Relaxed surfaces of B3Se (P-3m1)

Miller indices refer to the conventional cell with roughly a = 4.7 Å, c = 5.8 Å. A slab's termination, or an adsorbate's site, needn't be the most stable one. Unless it was free, the lattice is the bulk crystal's, which may come from another functional.

A (0001) slab (18 B and 6 Se atoms), relaxed in r2SCAN+rVV10:
24
Lattice="4.7243 0 0 -2.3621 4.0914 0 0 0 28.5296" pbc="T T F"
Se 2.362 1.364 6.922
B 0.849 0.49 7.915
B 3.875 0.49 7.915
B 2.362 3.111 7.915
B 0 0.98 9.323
B -1.514 3.602 9.323
B 1.514 3.602 9.323
Se 0 2.728 10.305
Se 2.362 1.364 12.579
B 0.849 0.49 13.561
B 3.876 0.49 13.561
B 2.362 3.111 13.561
B 0 0.98 14.969
B -1.513 3.601 14.969
B 1.513 3.601 14.969
Se 0 2.728 15.951
Se 2.362 1.364 18.225
B 0.848 0.49 19.207
B 3.876 0.49 19.207
B 2.362 3.112 19.207
B 0 0.98 20.615
B -1.513 3.601 20.615
B 1.513 3.601 20.615
Se 0 2.728 21.607
